Relaxed structures: Pm-3m MgAu(100) on Fm-3m HfB12(100)

5 cells of MgAu(100) on 2 of HfB12(100), with [02-1] along [001]; the film is strained by +1.2% and +1.2% in the plane and −1.7% along its normal. The learned potential PET-MAD placed the film on the substrate, for up to three pairs of terminations. DFT then relaxed up to 6 Å on each side of the interface, with the rest of the substrate held and the rest of the film rigid, and the same atoms of each slab alone.

The interface (20 Au, 72 B, 6 Hf and 20 Mg atoms), relaxed in r2SCAN+rVV10:
118
Lattice="5.2068 5.2068 0 -5.2068 5.2068 0 0 0 35.84" pbc="T T F"
B -0.274 1.515 6.699
B -1.516 5.48 6.703
B 3.691 5.48 6.703
B -0.274 6.722 6.699
B -0.061 3.142 6.971
B -3.145 5.266 6.969
B 2.062 5.266 6.969
B -0.061 8.348 6.971
Hf -2.518 2.523 7.235
Hf -2.518 7.729 7.235
B -4.203 4.203 7.844
B 1.004 4.203 7.844
B -0.883 4.284 7.942
B -4.282 6.094 7.938
B 0.925 6.094 7.938
B -0.883 9.491 7.942
B -0.818 0.821 8.195
B -0.818 6.028 8.195
B -3.47 3.471 9.212
B -1.682 3.482 9.25
B 1.737 3.471 9.212
B -3.48 6.89 9.249
B 1.727 6.89 9.249
B -1.682 8.689 9.25
B -1.686 1.689 9.354
B -1.686 6.895 9.354
Hf -0.002 0.003 10.545
B -0.817 2.641 10.537
B 0.858 2.616 10.505
B -2.616 4.35 10.506
B 2.59 4.35 10.506
Hf -0.002 5.21 10.545
B -2.641 6.024 10.537
B 2.566 6.024 10.537
B -0.817 7.848 10.537
B 0.858 7.823 10.505
B -1.719 1.719 11.778
B 1.719 1.719 11.778
B -3.487 3.487 11.778
B -1.719 3.487 11.778
B 1.719 3.487 11.778
B 3.487 3.487 11.778
B -1.719 6.926 11.778
B 1.719 6.926 11.778
B 4.344 6.066 12.941
B 0.894 0.911 12.977
B -4.345 4.348 12.96
B -0.902 4.313 12.968
B 0.869 4.345 12.97
B 4.297 4.308 12.979
B -0.855 6.077 12.954
B 0.911 6.109 12.979
Hf -2.577 2.628 13.968
Hf 2.587 2.629 13.971
B 0.015 1.759 14.228
B -0.036 3.428 14.207
B -1.782 5.186 14.199
B 3.437 5.19 14.232
B -3.452 5.265 14.219
B 0.073 6.969 14.226
B -0.041 8.637 14.209
B 1.763 5.254 14.25
B -1.015 6.226 15.343
B 1.007 4.156 15.397
B 4.172 6.234 15.419
B 1.011 9.387 15.354
B -0.698 4.514 15.583
B 4.53 4.539 15.613
B -4.536 5.865 15.66
B 0.664 5.874 15.688
B -1.965 7.207 16.37
B 1.934 8.421 16.418
B 1.946 3.135 16.468
B 3.149 7.144 16.502
B -1.666 3.587 16.581
B 3.517 3.596 16.554
B -3.457 6.62 16.748
B 1.485 6.865 16.866
Mg -0.003 2.32 17.683
Mg -0.938 5.699 17.803
Mg 0.117 8.952 17.901
Mg 2.293 5.019 18.004
Mg -2.45 3.13 18.709
Au -3.452 5.726 18.944
Au 0.813 6.807 19.597
Au 0.022 3.966 19.808
Au 4.205 5.951 19.79
Au -1.962 8.182 19.775
Mg 0.257 9.109 21.108
Mg -1.237 5.919 21.194
Mg 1.08 1.849 21.292
Mg 2.122 4.948 21.297
Mg -2.02 2.742 21.471
Au 0.956 6.982 22.804
Au 0.031 3.947 22.861
Au -3.12 4.912 22.897
Au 4.258 5.843 22.858
Au -2.001 8.047 22.88
Mg 1.068 1.783 24.435
Mg -2.056 2.825 24.435
Mg 2.11 4.907 24.435
Mg -1.014 5.949 24.435
Mg 0.027 9.073 24.435
Au 0.028 3.867 26.009
Au -3.097 4.909 26.009
Au 4.193 5.95 26.009
Au 1.069 6.992 26.009
Au -2.055 8.033 26.009
Mg 1.066 1.781 27.703
Mg -2.058 2.823 27.703
Mg 2.108 4.905 27.703
Mg -1.016 5.947 27.703
Mg 0.025 9.071 27.703
Au 0.025 3.862 29.126
Au -3.099 4.904 29.126
Au 4.191 5.945 29.126
Au 1.067 6.986 29.126
Au -2.057 8.028 29.126

The strained slab of Pm-3m MgAu(100) alone (20 Au and 20 Mg atoms), relaxed in r2SCAN+rVV10:
40
Lattice="5.2068 5.2068 0 -5.2068 5.2068 0 0 0 24" pbc="T T F"
Mg 1.069 1.817 6.507
Mg -2.055 2.858 6.507
Mg 2.11 4.941 6.507
Mg -1.014 5.982 6.507
Mg 0.027 9.106 6.507
Au 0.029 3.899 7.944
Au -3.095 4.94 7.944
Au 4.195 5.982 7.944
Au 1.071 7.023 7.944
Au -2.053 8.065 7.944
Mg 1.07 1.817 9.622
Mg -2.054 2.858 9.622
Mg 2.112 4.941 9.622
Mg -1.012 5.982 9.622
Mg 0.029 9.106 9.622
Au 0.029 3.898 11.189
Au -3.095 4.939 11.189
Au 4.194 5.981 11.189
Au 1.07 7.022 11.189
Au -2.054 8.063 11.189
Mg 1.071 1.815 12.802
Mg -2.053 2.856 12.802
Mg 2.112 4.939 12.802
Mg -1.012 5.98 12.802
Mg 0.029 9.104 12.802
Au 0.03 3.899 14.375
Au -3.094 4.94 14.375
Au 4.195 5.982 14.375
Au 1.071 7.023 14.375
Au -2.053 8.064 14.375
Mg 1.069 1.813 16.069
Mg -2.055 2.854 16.069
Mg 2.11 4.937 16.069
Mg -1.014 5.978 16.069
Mg 0.027 9.102 16.069
Au 0.028 3.894 17.493
Au -3.097 4.935 17.493
Au 4.193 5.977 17.493
Au 1.069 7.018 17.493
Au -2.055 8.059 17.493

The interface (20 Au, 72 B, 6 Hf and 20 Mg atoms), relaxed in r2SCAN+rVV10:
118
Lattice="5.2068 5.2068 0 -5.2068 5.2068 0 0 0 35.84" pbc="T T F"
B -0.987 4.213 6.619
B -4.209 6.199 6.622
B 0.997 6.199 6.622
B -0.987 9.42 6.619
B -0.585 0.585 6.717
B -4.619 4.624 6.703
B 0.588 4.624 6.703
B -0.585 5.792 6.717
B -1.954 3.252 7.458
B -3.246 7.164 7.458
B 1.96 7.164 7.458
B -1.954 8.459 7.458
B -1.571 1.574 7.679
B -3.631 3.632 7.669
B 1.576 3.632 7.669
B -1.571 6.781 7.679
B -0.842 2.642 8.868
B 0.848 2.566 8.869
B -2.57 4.362 8.868
B 2.637 4.362 8.868
B -2.646 6.051 8.869
B 2.561 6.051 8.869
B -0.842 7.849 8.868
B 0.848 7.772 8.869
Hf 0.002 5.203 9.123
Hf 0.002 10.409 9.123
B -1.727 1.729 10.134
B 1.711 1.711 10.136
B -3.475 3.478 10.139
B -1.708 3.498 10.133
B 1.732 3.478 10.139
B 3.499 3.498 10.133
B -1.727 6.935 10.134
B 1.711 6.918 10.136
B -0.884 0.884 11.337
B 0.884 0.884 11.337
B -4.323 4.323 11.337
B -0.884 4.323 11.337
B 0.884 4.323 11.337
B 4.323 4.323 11.337
B -0.884 6.091 11.337
B 0.884 6.091 11.337
Hf -2.597 2.621 12.487
Hf -2.603 7.807 12.544
B 0.028 1.784 12.573
B 0.02 3.444 12.598
B -3.423 5.232 12.566
B -1.764 5.238 12.601
B 1.761 5.191 12.605
B 3.421 5.177 12.571
B -0.015 6.973 12.605
B -0.034 8.633 12.577
B -4.321 4.323 13.769
B 4.294 4.309 13.846
B -0.841 4.376 13.848
B -4.289 6.115 13.828
B 4.313 6.099 13.766
B 0.93 4.274 13.867
B 0.835 6.042 13.87
B -0.928 6.148 13.874
B -1.79 1.803 14.842
B 1.769 8.62 14.848
B -1.692 3.558 15.031
B -3.482 6.907 15.13
B 1.67 6.861 15.07
B 1.68 3.529 15.237
B 3.502 3.533 15.169
B -1.672 6.909 15.241
Hf 0 0.061 15.923
Hf -0.02 5.159 16.027
B -1.028 2.441 16.224
B 0.649 2.506 16.236
B -2.821 4.189 16.241
B 2.665 4.592 16.315
B -2.663 5.864 16.302
B 2.818 6.278 16.274
B -0.653 7.937 16.328
B 1.041 8.008 16.263
Au -2.557 2.708 18.02
Au -1.637 6.13 18.291
Au 0.758 1.888 18.363
Au 1.713 4.767 18.363
Au -0.689 8.938 18.366
Mg -0.536 3.925 19.691
Mg -3.629 4.839 19.687
Mg 0.606 6.96 19.75
Mg 3.758 5.998 19.759
Mg 2.639 2.827 20.029
Au -2.544 2.849 21.227
Au 1.596 4.956 21.344
Au -1.501 5.922 21.342
Au 0.534 1.781 21.351
Au -0.436 9.117 21.358
Mg -0.472 3.871 22.904
Mg -3.573 4.919 22.904
Mg 3.682 5.979 22.916
Mg 0.582 7.029 22.907
Mg 2.662 2.846 22.97
Au 0.578 1.806 24.527
Au -2.546 2.847 24.527
Au 1.62 4.93 24.527
Au -1.504 5.971 24.527
Au -0.463 9.095 24.527
Mg 2.661 2.849 26.098
Mg -0.463 3.89 26.098
Mg -3.587 4.931 26.098
Mg 3.702 5.973 26.098
Mg 0.578 7.014 26.098
Au 0.578 1.806 27.775
Au -2.546 2.847 27.775
Au 1.619 4.93 27.775
Au -1.505 5.971 27.775
Au -0.464 9.095 27.775
Mg 2.659 2.848 29.212
Mg -0.465 3.889 29.212
Mg -3.589 4.931 29.212
Mg 3.7 5.972 29.212
Mg 0.576 7.013 29.212

The strained slab of Pm-3m MgAu(100) alone (20 Au and 20 Mg atoms), relaxed in r2SCAN+rVV10:
40
Lattice="5.2068 5.2068 0 -5.2068 5.2068 0 0 0 25.6" pbc="T T F"
Au 0.587 1.927 7.306
Au -2.571 2.931 7.305
Au 1.674 4.932 7.309
Au -1.581 6.01 7.308
Au -0.491 9.097 7.311
Mg -0.485 3.963 8.749
Mg 3.71 6.044 8.725
Mg 0.579 7.025 8.724
Mg 2.662 2.888 8.812
Mg -3.639 4.977 8.754
Au 0.558 1.859 10.442
Au 1.612 4.985 10.445
Au -1.515 6.016 10.444
Au -0.472 9.145 10.445
Au -2.563 2.894 10.451
Mg 2.647 2.895 12.007
Mg -0.473 3.937 12.001
Mg -3.598 4.982 12.001
Mg 3.69 6.017 12
Mg 0.562 7.062 12
Au 0.566 1.853 13.617
Au -2.559 2.895 13.617
Au 1.607 4.978 13.617
Au -1.517 6.019 13.617
Au -0.476 9.143 13.617
Mg 2.648 2.896 15.188
Mg -0.476 3.937 15.188
Mg -3.6 4.979 15.188
Mg 3.689 6.02 15.188
Mg 0.565 7.062 15.188
Au 0.565 1.854 16.865
Au -2.559 2.895 16.865
Au 1.606 4.978 16.865
Au -1.518 6.019 16.865
Au -0.476 9.143 16.865
Mg 2.646 2.896 18.302
Mg -0.478 3.937 18.302
Mg -3.602 4.978 18.302
Mg 3.687 6.02 18.302
Mg 0.563 7.061 18.302

The interface (20 Au, 72 B, 6 Hf and 20 Mg atoms), relaxed in r2SCAN+rVV10:
118
Lattice="5.2068 5.2068 0 -5.2068 5.2068 0 0 0 36" pbc="T T F"
B -0.987 4.213 6.567
B -4.209 6.199 6.57
B 0.997 6.199 6.57
B -0.987 9.42 6.567
B -0.585 0.585 6.665
B -4.619 4.624 6.652
B 0.588 4.624 6.652
B -0.585 5.792 6.665
B -1.954 3.252 7.406
B -3.246 7.164 7.406
B 1.96 7.164 7.406
B -1.954 8.459 7.406
B -1.571 1.574 7.627
B -3.631 3.632 7.617
B 1.576 3.632 7.617
B -1.571 6.781 7.627
B -0.842 2.642 8.817
B 0.848 2.566 8.817
B -2.57 4.362 8.816
B 2.637 4.362 8.816
B -2.646 6.051 8.817
B 2.561 6.051 8.817
B -0.842 7.849 8.817
B 0.848 7.772 8.817
Hf 0.002 5.203 9.071
Hf 0.002 10.409 9.071
B -1.727 1.729 10.082
B 1.711 1.711 10.085
B -3.475 3.478 10.088
B -1.708 3.498 10.081
B 1.732 3.478 10.088
B 3.499 3.498 10.081
B -1.727 6.935 10.082
B 1.711 6.918 10.085
B -0.884 0.884 11.285
B 0.884 0.884 11.285
B -4.323 4.323 11.285
B -0.884 4.323 11.285
B 0.884 4.323 11.285
B 4.323 4.323 11.285
B -0.884 6.091 11.285
B 0.884 6.091 11.285
Hf -2.593 2.612 12.365
Hf 2.583 2.629 12.39
B -0.004 1.812 12.485
B -3.381 5.193 12.475
B 3.394 5.194 12.486
B -0.005 8.588 12.483
B -0.005 3.469 12.579
B -1.72 5.235 12.604
B 1.733 5.225 12.59
B -0.02 6.922 12.614
B -4.271 6.116 13.658
B 4.272 6.132 13.665
B -0.902 9.49 13.685
B 0.928 9.48 13.659
B -0.863 4.327 13.908
B 0.914 4.293 13.869
B -0.885 6.085 13.979
B 0.869 6.061 13.956
B -3.368 6.963 14.847
B 1.791 8.599 14.849
B 3.379 6.997 14.858
B -1.714 8.616 14.911
B -1.686 3.541 15.225
B 1.732 3.501 15.179
B 1.635 6.862 15.297
B -1.629 6.847 15.383
Hf -0.017 0.06 15.675
Hf 0.066 4.935 16.072
B -0.87 2.262 16.221
B 0.882 2.254 16.175
B -3.025 4.337 16.253
B 2.99 4.364 16.257
B -3.042 6.112 16.292
B 2.979 6.133 16.293
B 0.937 8.264 16.322
B -0.853 8.255 16.357
Mg -1.593 6.685 18.116
Mg -2.293 2.927 18.177
Mg 0.768 2.179 18.54
Mg 2.241 5.076 18.48
Mg 0.001 9.15 18.554
Au -0.3 4.598 19.096
Au -3.152 5.212 19.974
Au 1.026 7.139 19.998
Au 4.16 6.081 20.09
Au 3.038 3.058 20.161
Mg -2.057 3.097 21.393
Mg -1.051 6.131 21.515
Mg 0.952 2.036 21.594
Mg 1.951 5.093 21.567
Mg 0.017 9.258 21.596
Au -0.088 4.092 23.139
Au -3.14 5.129 23.111
Au 4.073 6.185 23.108
Au 1.03 7.202 23.127
Au -2.128 8.246 23.147
Mg 0.991 2.006 24.69
Mg -2.133 3.048 24.69
Mg 2.032 5.13 24.69
Mg -1.092 6.172 24.69
Mg -0.05 9.296 24.69
Au -0.05 4.09 26.264
Au -3.174 5.132 26.264
Au 4.116 6.173 26.264
Au 0.991 7.215 26.264
Au -2.133 8.256 26.264
Mg 0.989 2.004 27.957
Mg -2.135 3.046 27.957
Mg 2.03 5.129 27.957
Mg -1.094 6.17 27.957
Mg -0.052 9.294 27.957
Au -0.052 4.085 29.381
Au -3.176 5.127 29.381
Au 4.113 6.168 29.381
Au 0.989 7.21 29.381
Au -2.135 8.251 29.381
